Relaxed structures: P6/mmm VB2(10-11) on Pnma Ni2Si(101)

8 cells of VB2(10-11) on 3 of Ni2Si(101), with [2-1-1-3] along [10-1]; the film is strained by +0.9% and −0.8% in the plane and +0.2% along its normal. The learned potential PET-MAD placed the film on the substrate, for up to three pairs of terminations. DFT then relaxed up to 6 Å on each side of the interface, with the rest of the substrate held and the rest of the film rigid, and the same atoms of each slab alone.

The interface (96 B, 72 Ni, 36 Si and 48 V atoms), relaxed in r2SCAN+rVV10:
252
Lattice="0 8.5488 0 -11.094 0 0 0 0 35.84" pbc="T T F"
Ni -10.168 1.71 6.656
Ni -6.47 1.71 6.656
Ni -2.772 1.71 6.656
Si -8.32 5.544 6.87
Si -4.622 5.544 6.87
Si -0.924 5.544 6.87
Ni -8.318 0.118 6.979
Ni -4.62 0.118 6.979
Ni -0.922 0.118 6.979
Ni -10.169 6.783 7.037
Ni -6.471 6.783 7.037
Ni -2.773 6.783 7.037
Ni -10.169 4.254 7.281
Ni -6.471 4.254 7.281
Ni -2.773 4.254 7.281
Si -8.318 2.715 7.368
Si -4.62 2.715 7.368
Si -0.922 2.715 7.368
Si -10.168 0.128 8.303
Si -6.47 0.128 8.303
Si -2.772 0.128 8.303
Ni -8.32 6.991 8.761
Ni -4.622 6.991 8.761
Ni -0.924 6.991 8.761
Ni -10.169 2.457 9.009
Ni -6.471 2.457 9.009
Ni -2.773 2.457 9.009
Ni -8.32 4.326 9.059
Ni -4.622 4.326 9.059
Ni -0.924 4.326 9.059
Si -10.168 5.678 9.206
Si -6.47 5.678 9.206
Si -2.772 5.678 9.206
Ni -8.32 0.793 9.55
Ni -4.622 0.793 9.55
Ni -0.924 0.793 9.55
Ni -10.17 7.662 10.411
Ni -6.472 7.662 10.411
Ni -2.774 7.662 10.411
Si -8.32 2.738 10.712
Si -4.622 2.738 10.712
Si -0.924 2.738 10.712
Ni -10.169 4.089 10.901
Ni -6.471 4.089 10.901
Ni -2.773 4.089 10.901
Ni -8.322 5.996 10.986
Ni -4.624 5.996 10.986
Ni -0.926 5.996 10.986
Ni -10.17 1.487 11.322
Ni -6.472 1.487 11.322
Ni -2.774 1.487 11.322
Si -8.32 8.341 11.588
Si -4.622 8.341 11.588
Si -0.924 8.341 11.588
Si -6.45 5.894 12.323
Si -2.773 5.848 12.384
Si -10.197 5.866 12.355
Ni -8.325 4.128 12.617
Ni -4.595 4.119 12.62
Ni -0.947 4.125 12.644
Ni -8.313 1.574 13.041
Ni -10.181 8.177 12.978
Ni -6.447 8.187 12.997
Ni -2.778 8.151 13.005
Ni -4.619 1.529 13.059
Ni -0.925 1.523 13.089
Si -10.183 2.892 13.276
Si -6.456 2.875 13.252
Si -2.77 2.879 13.304
Ni -8.314 6.509 13.456
Ni -4.62 6.511 13.577
Ni -0.941 6.542 13.593
Ni -10.264 4.889 14.437
Ni -6.4 4.864 14.363
Ni -2.804 4.875 14.48
Si -8.277 8.464 14.596
Si -4.654 8.491 14.739
Si -0.871 8.518 14.826
Ni -2.759 1.241 14.937
Ni -10.048 1.27 14.947
Ni -4.64 3.171 14.915
Ni -8.316 3.292 14.897
Ni -6.526 1.314 15.019
Ni -0.926 3.18 14.995
Ni -10.096 7.24 15.28
Ni -6.542 7.16 15.292
Ni -2.755 7.261 15.428
Si -8.306 5.497 15.472
Si -4.636 5.585 15.721
Si -1.025 5.599 15.709
Si -10.12 3.172 16.315
Si -6.547 3.278 16.342
Si -2.721 2.993 16.374
Ni -4.637 1.386 16.697
Ni -0.502 1.321 16.861
Ni -8.318 1.878 16.903
Si -9.679 0.02 17.021
Si -6.802 0.179 17.032
Ni -10.343 5.528 16.991
Ni -4.802 7.58 17.013
Si -2.7 0.301 17.13
Ni -2.794 5.276 17.118
Ni -8.244 6.886 17.169
Ni -4.649 3.713 17.26
Ni -0.842 7.446 17.314
Ni -8.369 4.264 17.392
Ni -0.843 3.714 17.47
Ni -6.173 5.575 17.476
B -10.633 0.385 18.801
B -7.759 1.33 18.755
B -4.991 2.405 18.764
B -2.322 3.633 18.804
B -10.558 4.645 18.798
B -7.785 5.721 18.807
B -5 6.738 18.855
B -2.236 7.782 18.866
V -9.761 2.451 19.186
V -9.771 6.772 19.237
V -4.188 0.325 19.257
V -1.472 1.417 19.265
V -6.908 3.49 19.254
V -1.423 5.685 19.31
V -6.966 7.79 19.305
B -6.18 1.392 19.439
B -3.417 2.49 19.444
B -8.948 4.597 19.417
V -4.215 4.638 19.367
B -3.414 6.711 19.422
B -8.99 0.349 19.466
B -0.667 3.577 19.479
B -6.189 5.694 19.518
B -0.654 7.813 19.465
B -5.799 0.368 20.806
B -3.03 1.444 20.808
B -0.261 2.507 20.784
B -8.568 3.549 20.765
B -5.809 4.635 20.836
B -3.03 5.728 20.844
B -0.258 6.787 20.818
B -8.588 7.849 20.802
V -10.557 0.382 21.132
V -7.78 1.435 21.139
V -5.003 2.51 21.145
V -2.233 3.589 21.149
V -10.559 4.644 21.115
V -7.796 5.703 21.116
V -5.02 6.799 21.173
V -2.229 7.872 21.154
B -9.761 2.506 21.434
B -4.216 0.379 21.471
B -1.444 1.45 21.469
B -6.993 3.568 21.461
B -4.219 4.66 21.507
B -1.444 5.729 21.487
B -9.766 6.782 21.461
B -6.998 7.861 21.481
B -1.052 0.388 22.775
B -9.37 1.453 22.762
B -6.597 2.515 22.771
B -3.824 3.59 22.789
B -1.048 4.656 22.775
B -9.371 5.723 22.769
B -6.6 6.795 22.776
B -3.825 7.871 22.783
V -5.806 0.394 23.117
V -3.032 1.458 23.114
V -0.254 2.524 23.109
V -8.585 3.592 23.105
V -5.813 4.66 23.123
V -3.033 5.741 23.126
V -0.254 6.802 23.112
V -8.583 7.87 23.109
B -10.558 0.392 23.427
B -7.785 1.46 23.427
B -5.011 2.529 23.427
B -2.238 3.598 23.427
B -10.558 4.666 23.427
B -7.785 5.735 23.427
B -5.011 6.803 23.427
B -2.238 7.872 23.427
B -7.395 0.401 24.735
B -4.622 1.469 24.735
B -1.848 2.538 24.735
B -10.169 3.606 24.735
B -7.395 4.675 24.735
B -4.622 5.744 24.735
B -1.848 6.812 24.735
B -10.169 7.881 24.735
V -1.055 0.404 25.062
V -9.376 1.472 25.062
V -6.602 2.541 25.062
V -3.829 3.609 25.062
V -1.055 4.678 25.062
V -9.376 5.747 25.062
V -6.602 6.815 25.062
V -3.829 7.884 25.062
B -5.812 0.414 25.384
B -3.039 1.483 25.384
B -0.265 2.552 25.384
B -8.586 3.62 25.384
B -5.812 4.689 25.384
B -3.039 5.758 25.384
B -0.265 6.826 25.384
B -8.586 7.895 25.384
B -2.651 0.431 26.695
B -10.971 1.499 26.695
B -8.198 2.568 26.695
B -5.424 3.636 26.695
B -2.651 4.705 26.695
B -10.971 5.774 26.695
B -8.198 6.842 26.695
B -5.424 7.911 26.695
V -7.404 0.433 26.987
V -4.631 1.502 26.987
V -1.857 2.57 26.987
V -10.178 3.639 26.987
V -7.404 4.707 26.987
V -4.631 5.776 26.987
V -1.857 6.845 26.987
V -10.178 7.913 26.987
B -1.064 0.432 27.358
B -9.384 1.5 27.358
B -6.611 2.569 27.358
B -3.837 3.638 27.358
B -1.064 4.706 27.358
B -9.384 5.775 27.358
B -6.611 6.843 27.358
B -3.837 7.912 27.358
B -9.016 0.502 28.851
V -2.683 0.517 28.858
V -11.003 1.585 28.858
B -6.243 1.571 28.851
B -3.469 2.64 28.851
V -8.23 2.654 28.858
V -5.456 3.723 28.858
B -0.696 3.708 28.851
B -9.016 4.777 28.851
V -2.683 4.791 28.858
B -6.243 5.846 28.851
V -11.003 5.86 28.858
V -8.23 6.928 28.858
B -3.469 6.914 28.851
V -5.456 7.997 28.858
B -0.696 7.983 28.851
B -7.401 0.435 29.28
B -4.628 1.504 29.28
B -1.854 2.572 29.28
B -10.175 3.641 29.28
B -7.401 4.71 29.28
B -4.628 5.778 29.28
B -1.854 6.847 29.28
B -10.175 7.916 29.28

The strained slab of P6/mmm VB2(10-11) alone (96 B and 48 V atoms), relaxed in r2SCAN+rVV10:
144
Lattice="0 8.5488 0 -11.094 0 0 0 0 24" pbc="T T F"
B -10.541 0.362 6.805
B -7.767 1.431 6.805
B -4.994 2.499 6.805
B -2.22 3.568 6.805
B -10.541 4.636 6.805
B -7.767 5.705 6.805
B -4.994 6.774 6.805
B -2.22 7.842 6.805
B -8.929 0.302 7.193
V -4.17 0.297 7.216
B -6.155 1.37 7.192
V -1.397 1.365 7.216
V -9.717 2.434 7.216
B -3.382 2.439 7.192
V -6.944 3.502 7.216
B -0.608 3.507 7.193
B -8.929 4.576 7.192
V -4.17 4.571 7.216
B -6.155 5.645 7.193
V -1.397 5.64 7.216
V -9.717 6.708 7.216
B -3.382 6.713 7.192
V -6.944 7.777 7.216
B -0.608 7.782 7.192
B -5.793 0.385 8.704
B -3.019 1.453 8.704
B -0.246 2.522 8.704
B -8.566 3.591 8.704
B -5.793 4.659 8.704
B -3.019 5.728 8.704
B -0.246 6.796 8.704
B -8.566 7.865 8.704
V -10.543 0.376 9.077
V -7.77 1.444 9.077
V -4.996 2.513 9.077
V -2.223 3.581 9.077
V -10.543 4.65 9.077
V -7.77 5.718 9.077
V -4.996 6.787 9.077
V -2.223 7.856 9.077
B -4.204 0.379 9.384
B -1.43 1.448 9.384
B -9.751 2.517 9.384
B -6.977 3.585 9.384
B -4.204 4.654 9.384
B -1.43 5.722 9.384
B -9.751 6.791 9.384
B -6.977 7.86 9.384
B -1.038 0.389 10.689
B -9.359 1.457 10.689
B -6.585 2.526 10.689
B -3.812 3.594 10.689
B -1.038 4.663 10.689
B -9.359 5.731 10.689
B -6.585 6.8 10.689
B -3.812 7.869 10.689
V -5.794 0.391 11.026
V -3.02 1.46 11.026
V -0.247 2.528 11.026
V -8.567 3.597 11.026
V -5.794 4.666 11.026
V -3.02 5.734 11.026
V -0.247 6.803 11.026
V -8.567 7.871 11.026
B -10.546 0.396 11.342
B -7.773 1.464 11.342
B -4.999 2.533 11.342
B -2.226 3.602 11.342
B -10.546 4.67 11.342
B -7.773 5.739 11.342
B -4.999 6.807 11.342
B -2.226 7.876 11.342
B -7.383 0.404 12.65
B -4.609 1.473 12.65
B -1.836 2.542 12.65
B -10.156 3.61 12.65
B -7.383 4.679 12.65
B -4.609 5.747 12.65
B -1.836 6.816 12.65
B -10.156 7.885 12.65
V -1.043 0.407 12.977
V -9.364 1.476 12.977
V -6.59 2.545 12.977
V -3.817 3.613 12.977
V -1.043 4.682 12.977
V -9.364 5.75 12.977
V -6.59 6.819 12.977
V -3.817 7.888 12.977
B -5.8 0.418 13.299
B -3.027 1.487 13.299
B -0.253 2.555 13.299
B -8.574 3.624 13.299
B -5.8 4.693 13.299
B -3.027 5.761 13.299
B -0.253 6.83 13.299
B -8.574 7.899 13.299
B -2.638 0.434 14.61
B -10.959 1.503 14.61
B -8.185 2.572 14.61
B -5.412 3.64 14.61
B -2.638 4.709 14.61
B -10.959 5.777 14.61
B -8.185 6.846 14.61
B -5.412 7.915 14.61
V -7.392 0.437 14.902
V -4.619 1.506 14.902
V -1.845 2.574 14.902
V -10.166 3.643 14.902
V -7.392 4.711 14.902
V -4.619 5.78 14.902
V -1.845 6.848 14.902
V -10.166 7.917 14.902
B -1.052 0.436 15.273
B -9.372 1.504 15.273
B -6.598 2.573 15.273
B -3.825 3.641 15.273
B -1.052 4.71 15.273
B -9.372 5.779 15.273
B -6.598 6.847 15.273
B -3.825 7.916 15.273
B -9.004 0.506 16.766
V -2.671 0.52 16.773
V -10.991 1.589 16.773
B -6.23 1.575 16.766
B -3.457 2.644 16.766
V -8.218 2.658 16.773
V -5.444 3.726 16.773
B -0.683 3.712 16.766
B -9.004 4.781 16.766
V -2.671 4.795 16.773
B -6.23 5.849 16.766
V -10.991 5.864 16.773
V -8.218 6.932 16.773
B -3.457 6.918 16.766
V -5.444 8.001 16.773
B -0.683 7.987 16.766
B -7.389 0.439 17.195
B -4.615 1.508 17.195
B -1.842 2.576 17.195
B -10.162 3.645 17.195
B -7.389 4.713 17.195
B -4.615 5.782 17.195
B -1.842 6.851 17.195
B -10.162 7.919 17.195

The interface (96 B, 72 Ni, 36 Si and 48 V atoms), relaxed in r2SCAN+rVV10:
252
Lattice="0 8.5488 0 -11.094 0 0 0 0 35.84" pbc="T T F"
Si -10.168 2.954 6.54
Si -6.47 2.954 6.54
Si -2.772 2.954 6.54
Ni -8.319 1.335 6.822
Ni -4.62 1.335 6.822
Ni -0.923 1.335 6.822
Ni -10.169 5.243 7.138
Ni -6.471 5.243 7.138
Ni -2.773 5.243 7.138
Ni -8.316 7.258 7.109
Ni -4.618 7.258 7.109
Ni -0.92 7.258 7.109
Si -10.165 8.526 7.164
Si -6.467 8.526 7.164
Si -2.769 8.526 7.164
Ni -8.32 3.58 7.677
Ni -4.622 3.58 7.677
Ni -0.924 3.58 7.677
Ni -10.17 1.874 8.574
Ni -6.472 1.874 8.574
Ni -2.774 1.874 8.574
Si -8.319 5.613 8.623
Si -4.621 5.613 8.623
Si -0.923 5.613 8.623
Ni -10.168 6.948 8.936
Ni -6.471 6.948 8.936
Ni -2.772 6.948 8.936
Ni -8.321 0.247 9.048
Ni -4.623 0.247 9.048
Ni -0.925 0.247 9.048
Ni -10.168 4.3 9.423
Ni -6.47 4.3 9.423
Ni -2.772 4.3 9.423
Si -8.32 2.557 9.731
Si -4.622 2.557 9.731
Si -0.924 2.557 9.731
Si -10.169 0.142 10.413
Si -6.471 0.142 10.413
Si -2.773 0.142 10.413
Ni -8.321 6.946 10.696
Ni -4.623 6.946 10.696
Ni -0.925 6.946 10.696
Ni -10.171 2.444 11.097
Ni -6.473 2.444 11.097
Ni -2.775 2.444 11.097
Ni -8.32 4.376 11.133
Ni -4.622 4.376 11.133
Ni -0.924 4.376 11.133
Si -10.169 5.721 11.304
Si -6.471 5.721 11.304
Si -2.773 5.721 11.304
Ni -8.32 0.786 11.6
Ni -4.622 0.786 11.6
Ni -0.924 0.786 11.6
Ni -6.478 7.719 12.437
Ni -10.174 7.71 12.463
Ni -2.768 7.694 12.463
Si -8.339 2.767 12.724
Si -4.623 2.788 12.801
Si -0.906 2.76 12.791
Ni -2.709 4.108 13.048
Ni -10.207 4.152 12.976
Ni -8.422 6.029 13.043
Ni -4.508 6.004 13.019
Ni -6.479 4.142 13.091
Ni -0.94 6.039 13.099
Ni -6.49 1.526 13.408
Ni -2.759 1.467 13.351
Ni -10.183 1.551 13.475
Si -8.296 8.339 13.673
Si -0.919 8.324 13.666
Si -4.656 8.351 13.657
Si -6.495 6.215 14.145
Si -10.155 5.835 14.576
Ni -8.425 3.936 14.681
Si -2.721 5.75 14.68
Ni -4.474 4.132 14.797
Ni -0.832 4.124 14.872
Ni -10.057 8.16 15.05
Ni -2.878 8.235 15.108
Ni -4.61 1.59 15.15
Si -2.704 2.84 15.161
Ni -6.466 8.332 15.178
Ni -8.306 1.385 15.324
Ni -1.051 1.362 15.253
Si -6.548 2.702 15.395
Ni -4.673 6.655 15.382
Ni -0.924 6.822 15.52
Si -10.249 2.452 15.596
Ni -8.23 6.496 15.632
Ni -6.448 4.889 15.86
Ni -10.016 4.489 16.416
Si -4.502 0.024 16.796
Ni -2.804 4.141 16.964
Ni -2.983 1.724 17.13
Ni -2.861 6.52 17.11
Si -8.446 8.373 17.052
Si -1.651 8.421 17.087
Ni -10.735 0.718 17.182
Ni -5.195 3.112 17.157
Si -8.025 4.395 17.237
Si -4.755 5.272 17.193
Si -0.795 5.329 17.185
Ni -10.099 6.831 17.207
Ni -6.155 7.102 17.292
Ni -6.542 1.076 17.452
Ni -0.698 3.029 17.453
Ni -8.957 2.311 17.575
B -2.481 3.012 18.775
B -5.292 8.373 18.848
B -8.021 0.938 18.92
B -10.743 1.953 18.855
B -5.232 4.144 18.94
B -10.862 6.264 18.939
B -2.461 7.385 18.894
B -7.978 5.261 19.047
V -1.656 0.925 19.342
V -4.444 1.998 19.32
V -7.178 3.136 19.332
V -9.961 4.183 19.29
V -1.711 5.229 19.377
V -4.44 6.304 19.381
V -7.253 7.385 19.421
V -9.965 8.411 19.378
B -6.422 0.947 19.548
B -0.871 3.034 19.523
B -3.623 4.115 19.532
B -9.222 6.309 19.462
B -3.68 8.415 19.531
B -9.188 2.008 19.587
B -6.402 5.237 19.591
B -0.897 7.34 19.608
B -3.276 0.907 20.88
B -6.035 1.988 20.886
B -8.807 3.074 20.885
B -0.488 4.111 20.862
B -3.27 5.17 20.902
B -6.041 6.264 20.931
B -8.837 7.305 20.913
B -0.492 8.393 20.909
V -8.02 0.904 21.224
V -10.797 1.978 21.209
V -2.467 3.031 21.203
V -5.231 4.113 21.242
V -10.81 6.24 21.244
V -2.474 7.318 21.247
V -5.255 8.382 21.22
V -8.01 5.182 21.261
B -4.451 1.976 21.548
B -7.222 3.05 21.549
B -10.002 4.12 21.537
B -1.686 0.904 21.554
B -1.68 5.163 21.567
B -4.449 6.245 21.573
B -7.243 7.316 21.583
B -10.005 8.383 21.571
B -9.607 0.899 22.868
B -1.287 1.968 22.857
B -4.057 3.032 22.861
B -6.831 4.103 22.865
B -9.612 5.165 22.868
B -1.288 6.235 22.867
B -4.06 7.31 22.868
B -6.834 8.381 22.87
V -3.272 0.89 23.2
V -6.041 1.965 23.202
V -8.819 3.032 23.201
V -0.491 4.093 23.196
V -3.271 5.16 23.204
V -6.042 6.233 23.209
V -8.82 7.301 23.208
V -0.497 8.373 23.203
B -8.021 0.889 23.517
B -10.794 1.958 23.517
B -2.474 3.026 23.517
B -5.247 4.095 23.517
B -8.021 5.163 23.517
B -10.794 6.232 23.517
B -2.474 7.301 23.517
B -5.247 8.369 23.517
B -4.858 0.88 24.825
B -7.631 1.949 24.825
B -10.405 3.017 24.825
B -2.084 4.086 24.825
B -4.858 5.155 24.825
B -7.631 6.223 24.825
B -10.405 7.292 24.825
B -2.084 8.36 24.825
V -9.612 0.877 25.152
V -1.291 1.946 25.152
V -4.065 3.015 25.152
V -6.838 4.083 25.152
V -9.612 5.152 25.152
V -1.291 6.22 25.152
V -4.065 7.289 25.152
V -6.838 8.357 25.152
B -3.275 0.866 25.474
B -6.048 1.935 25.474
B -8.822 3.003 25.474
B -0.501 4.072 25.474
B -3.275 5.141 25.474
B -6.048 6.209 25.474
B -8.822 7.278 25.474
B -0.501 8.347 25.474
B -0.113 0.85 26.785
B -2.887 1.919 26.785
B -5.66 2.987 26.785
B -8.434 4.056 26.785
B -0.113 5.125 26.785
B -2.887 6.193 26.785
B -5.66 7.262 26.785
B -8.434 8.33 26.785
V -4.867 0.848 27.077
V -7.64 1.916 27.077
V -10.414 2.985 27.077
V -2.093 4.054 27.077
V -4.867 5.122 27.077
V -7.64 6.191 27.077
V -10.414 7.259 27.077
V -2.093 8.328 27.077
B -9.62 0.849 27.448
B -1.3 1.918 27.448
B -4.073 2.986 27.448
B -6.847 4.055 27.448
B -9.62 5.123 27.448
B -1.3 6.192 27.448
B -4.073 7.261 27.448
B -6.847 8.329 27.448
B -6.478 0.778 28.942
V -0.145 0.764 28.949
B -9.252 1.847 28.942
V -2.919 1.833 28.949
V -5.692 2.901 28.949
B -0.931 2.916 28.942
V -8.466 3.97 28.949
B -3.705 3.984 28.942
V -0.145 5.038 28.949
B -6.478 5.053 28.942
B -9.252 6.121 28.942
V -2.919 6.107 28.949
V -5.692 7.176 28.949
B -0.931 7.19 28.942
V -8.466 8.244 28.949
B -3.705 8.258 28.942
B -4.864 0.846 29.37
B -7.637 1.914 29.37
B -10.411 2.983 29.37
B -2.09 4.051 29.37
B -4.864 5.12 29.37
B -7.637 6.189 29.37
B -10.411 7.257 29.37
B -2.09 8.326 29.37

The interface (96 B, 72 Ni, 36 Si and 48 V atoms), relaxed in r2SCAN+rVV10:
252
Lattice="0 8.5488 0 -11.094 0 0 0 0 38.4" pbc="T T F"
Ni -8.321 3.513 7.648
Ni -4.623 3.513 7.648
Ni -0.925 3.513 7.648
Ni -10.167 1.841 8.318
Ni -6.47 1.841 8.318
Ni -2.772 1.841 8.318
Si -8.32 5.562 8.607
Si -4.622 5.562 8.607
Si -0.924 5.562 8.607
Ni -8.319 0.141 8.716
Ni -4.621 0.141 8.716
Ni -0.923 0.141 8.716
Ni -10.169 6.814 8.821
Ni -6.471 6.814 8.821
Ni -2.773 6.814 8.821
Ni -10.169 4.253 9.083
Ni -6.471 4.253 9.083
Ni -2.773 4.253 9.083
Si -8.318 2.387 9.485
Si -4.62 2.387 9.485
Si -0.922 2.387 9.485
Si -10.168 0.18 10.039
Si -6.47 0.18 10.039
Si -2.772 0.18 10.039
Ni -8.321 6.994 10.514
Ni -4.623 6.994 10.514
Ni -0.925 6.994 10.514
Ni -8.32 4.328 10.838
Ni -4.622 4.328 10.838
Ni -0.924 4.328 10.838
Ni -10.169 2.462 10.86
Ni -6.471 2.462 10.86
Ni -2.773 2.462 10.86
Si -10.168 5.694 10.998
Si -6.47 5.694 10.998
Si -2.772 5.694 10.998
Ni -8.319 0.793 11.346
Ni -4.622 0.793 11.346
Ni -0.923 0.793 11.346
Ni -10.17 7.696 12.177
Ni -6.472 7.696 12.177
Ni -2.774 7.696 12.177
Si -8.32 2.76 12.536
Si -4.622 2.76 12.536
Si -0.924 2.76 12.536
Ni -10.169 4.123 12.7
Ni -6.471 4.123 12.7
Ni -2.773 4.123 12.7
Ni -8.322 6.021 12.777
Ni -4.624 6.021 12.777
Ni -0.926 6.021 12.777
Ni -10.169 1.52 13.124
Ni -6.471 1.52 13.124
Ni -2.773 1.52 13.124
Si -8.32 8.341 13.402
Si -4.622 8.341 13.402
Si -0.924 8.341 13.402
Si -10.157 5.928 14.127
Si -2.765 5.907 14.139
Si -6.488 5.857 14.2
Ni -0.939 4.169 14.43
Ni -4.627 4.147 14.469
Ni -8.283 4.164 14.452
Ni -0.926 1.619 14.837
Ni -10.16 8.204 14.771
Ni -6.476 8.184 14.773
Ni -2.776 8.201 14.761
Ni -8.314 1.584 14.876
Ni -4.629 1.567 14.88
Si -10.164 2.973 15.031
Si -6.471 2.906 15.098
Si -2.771 2.898 15.069
Ni -4.626 6.533 15.289
Ni -0.912 6.557 15.322
Ni -8.317 6.55 15.373
Ni -10.137 4.962 16.148
Ni -2.737 4.853 16.193
Ni -6.475 4.816 16.331
Si -0.932 0.003 16.447
Si -8.343 8.532 16.546
Si -4.615 8.463 16.488
Ni -10.203 1.35 16.649
Ni -6.451 1.265 16.725
Ni -2.786 1.315 16.721
Ni -8.425 3.284 16.818
Ni -0.804 3.329 16.811
Ni -4.571 3.222 16.859
Ni -2.709 7.205 17.006
Ni -6.566 7.165 17.082
Ni -10.193 7.28 17.091
Si -4.54 5.518 17.328
Si -0.959 5.549 17.428
Si -8.294 5.577 17.546
Si -6.495 3.051 18.177
Si -2.703 3.391 18.309
Si -10.091 2.914 18.402
Ni -4.537 1.372 18.471
Ni -1.145 1.696 18.505
Ni -8.176 1.513 18.575
Ni -10.22 5.113 18.646
Si -10.371 0.457 18.69
Ni -4.676 7.321 18.658
Si -6.4 0.096 18.775
Si -2.594 8.491 18.813
Ni -6.199 5.172 18.898
Ni -8.541 7.537 18.947
Ni -2.839 5.678 18.967
Ni -0.564 7.106 19.066
B -1.924 2.736 20.265
B -10.25 3.885 20.313
B -4.702 6.038 20.301
B -7.544 0.679 20.38
B -7.528 4.986 20.436
B -4.737 1.773 20.451
B -1.983 7.111 20.451
B -10.248 8.074 20.466
V -1.139 0.638 20.829
V -9.482 1.738 20.816
V -6.71 2.824 20.774
V -3.876 3.838 20.75
V -1.12 4.918 20.837
V -6.669 7.082 20.844
V -9.454 5.962 20.889
V -3.93 8.199 20.885
B -5.933 0.705 21.049
B -3.129 1.748 21.02
B -0.366 2.822 20.97
B -8.665 3.879 20.996
B -5.888 4.964 20.964
B -3.136 6.007 21.019
B -8.662 8.098 21.047
B -0.373 7.068 21.094
B -11.07 1.777 22.347
B -5.507 3.907 22.329
B -2.74 4.955 22.343
B -2.74 0.715 22.387
B -8.288 2.836 22.354
B -11.061 6.014 22.39
B -8.284 7.1 22.404
B -5.527 8.189 22.382
V -7.497 0.71 22.7
V -4.728 1.792 22.723
V -1.946 2.849 22.694
V -10.261 3.892 22.693
V -7.488 4.972 22.709
V -4.72 6.044 22.676
V -1.959 7.125 22.708
V -10.27 8.191 22.71
B -1.156 0.717 23.038
B -9.481 1.776 23.026
B -6.698 2.849 23.012
B -3.928 3.905 23
B -1.161 4.969 23.026
B -6.697 7.112 23.037
B -9.476 6.039 23.054
B -3.937 8.202 23.053
B -9.086 0.72 24.338
B -6.311 1.788 24.333
B -3.536 2.857 24.33
B -0.76 3.913 24.332
B -9.082 4.98 24.342
B -6.303 6.054 24.337
B -3.538 7.124 24.339
B -0.764 8.197 24.339
V -2.743 0.72 24.678
V -11.068 1.786 24.676
V -8.292 2.855 24.669
V -5.519 3.925 24.67
V -2.747 4.992 24.668
V -11.071 6.061 24.678
V -8.291 7.134 24.675
V -5.521 8.202 24.674
B -7.497 0.722 24.988
B -4.723 1.79 24.988
B -1.95 2.859 24.988
B -10.27 3.927 24.988
B -7.497 4.996 24.988
B -4.723 6.065 24.988
B -1.95 7.133 24.988
B -10.27 8.202 24.988
B -4.333 0.73 26.296
B -1.56 1.799 26.296
B -9.88 2.868 26.296
B -7.107 3.936 26.296
B -4.333 5.005 26.296
B -1.56 6.073 26.296
B -9.88 7.142 26.296
B -7.107 8.21 26.296
V -9.087 0.733 26.623
V -6.314 1.802 26.623
V -3.54 2.87 26.623
V -0.767 3.939 26.623
V -9.087 5.008 26.623
V -6.314 6.076 26.623
V -3.54 7.145 26.623
V -0.767 8.213 26.623
B -2.751 0.744 26.945
B -11.071 1.813 26.945
B -8.298 2.881 26.945
B -5.524 3.95 26.945
B -2.751 5.019 26.945
B -11.071 6.087 26.945
B -8.298 7.156 26.945
B -5.524 8.224 26.945
B -10.683 0.76 28.256
B -7.909 1.829 28.256
B -5.136 2.897 28.256
B -2.362 3.966 28.256
B -10.683 5.035 28.256
B -7.909 6.103 28.256
B -5.136 7.172 28.256
B -2.362 8.241 28.256
V -4.343 0.763 28.548
V -1.569 1.831 28.548
V -9.89 2.9 28.548
V -7.116 3.969 28.548
V -4.343 5.037 28.548
V -1.569 6.106 28.548
V -9.89 7.174 28.548
V -7.116 8.243 28.548
B -9.096 0.761 28.919
B -6.322 1.83 28.919
B -3.549 2.899 28.919
B -0.775 3.967 28.919
B -9.096 5.036 28.919
B -6.322 6.104 28.919
B -3.549 7.173 28.919
B -0.775 8.242 28.919
V -10.715 0.846 30.419
B -5.954 0.832 30.412
V -7.942 1.915 30.419
B -3.181 1.901 30.412
V -5.168 2.984 30.419
B -0.407 2.969 30.412
B -8.728 4.038 30.412
V -2.395 4.052 30.419
V -10.715 5.121 30.419
B -5.954 5.107 30.412
V -7.942 6.189 30.419
B -3.181 6.175 30.412
B -0.407 7.244 30.412
V -5.168 7.258 30.419
B -8.728 8.312 30.412
V -2.395 8.326 30.419
B -4.339 0.765 30.841
B -1.566 1.834 30.841
B -9.886 2.902 30.841
B -7.113 3.971 30.841
B -4.339 5.039 30.841
B -1.566 6.108 30.841
B -9.886 7.177 30.841
B -7.113 8.245 30.841
